Relaxed surfaces of Sn5TeS4 (Cmc21)

Miller indices refer to the conventional cell with roughly a = 20.4 Å, b = 12.2 Å, c = 4.5 Å. A slab's termination, or an adsorbate's site, needn't be the most stable one. Unless it was free, the lattice is the bulk crystal's, which may come from another functional.

A (010) slab (16 S, 20 Sn and 4 Te atoms), relaxed in r2SCAN:
40
Lattice="4.6085 0 0 0 20.2186 0 0 0 23.3558" pbc="T T F"
Sn 1.676 0 7.212
Sn 1.404 7.858 7.208
Te 3.352 10.109 7.214
Sn 1.404 12.361 7.208
Sn 1.543 4.03 7.254
Sn 1.543 16.189 7.254
S 3.299 2.063 7.628
S 3.299 18.156 7.628
S 3.26 6.002 7.66
S 3.26 14.216 7.66
S 0.959 4.118 9.775
S 0.996 8.077 9.758
S 0.996 12.142 9.758
S 0.959 16.101 9.775
Te 1.051 0 10.032
Sn 3.932 10.109 10.091
Sn 3.729 2.238 10.183
Sn 3.871 6.106 10.181
Sn 3.871 14.113 10.181
Sn 3.729 17.981 10.183
Sn 1.425 2.238 13.173
Sn 1.567 6.106 13.175
Sn 1.567 14.113 13.175
Sn 1.425 17.981 13.173
Te 3.355 0 13.324
Sn 1.628 10.109 13.264
S 3.264 4.118 13.58
S 3.3 8.077 13.598
S 3.3 12.142 13.598
S 3.264 16.101 13.58
S 0.994 2.063 15.728
S 0.955 6.002 15.696
S 0.955 14.216 15.696
S 0.994 18.156 15.728
Sn 3.98 0 16.144
Sn 3.847 4.03 16.101
Sn 3.709 7.858 16.148
Te 1.047 10.109 16.141
Sn 3.709 12.361 16.148
Sn 3.847 16.189 16.101

A (130) slab (24 S, 30 Sn and 6 Te atoms), relaxed in r2SCAN with the first 28 atoms held:
60
Lattice="4.6085 0 0 0 30.9071 0 0 0 28.4945" pbc="T T F"
S 3.293 21.514 11.863
Sn 1.556 23.518 11.875
Sn 4 9.045 12.15
S 0.989 11.161 12.121
S 3.251 25.365 12.704
Sn 1.413 27.276 12.659
S 0.947 15.044 12.798
Sn 3.86 13.021 12.868
Te 3.342 29.434 13.253
Sn 1.413 0.749 13.519
Sn 3.718 16.796 13.563
Te 1.038 19.018 13.829
Sn 1.556 4.524 14.214
S 3.251 2.5 14.283
Sn 3.718 21.176 14.423
S 0.947 23.087 14.378
Sn 1.696 8.499 14.932
S 3.293 6.383 14.961
Sn 3.86 24.934 15.207
S 0.989 26.937 15.219
S 3.293 10.447 15.758
Sn 1.556 12.451 15.77
S 0.989 0.094 16.017
Sn 4 28.885 16.046
S 3.251 14.298 16.6
Sn 1.413 16.208 16.555
S 0.947 3.977 16.694
Sn 3.86 1.953 16.764
Sn 1.082 0.309 7.292
S 3.245 1.722 7.958
Sn 1.497 3.838 8.176
Sn 1.413 7.47 8.849
S 3.291 5.568 8.902
Te 3.366 9.625 9.323
Sn 1.407 11.832 9.647
Te 1.05 29.922 9.764
Sn 1.54 15.595 10.342
S 3.256 13.576 10.403
Sn 3.582 0.984 10.505
S 0.936 3.164 10.553
S 3.286 17.451 11.087
Sn 1.67 19.57 11.064
Sn 3.907 5.018 11.387
S 1.006 7.105 11.379
Te 3.35 18.386 17.12
Sn 3.704 5.722 17.443
Sn 1.444 20.636 17.413
Te 1.04 7.945 17.757
Sn 1.505 24.485 18.122
S 3.253 22.37 18.23
Sn 3.702 10.106 18.303
S 0.948 12.021 18.259
S 3.252 26.203 18.82
Sn 3.845 13.857 19.077
S 0.987 15.871 19.093
Sn 3.968 17.804 19.88
S 1.007 19.917 19.894
Sn 3.852 21.723 20.624
S 0.932 23.901 20.682
Sn 3.387 25.451 21.129
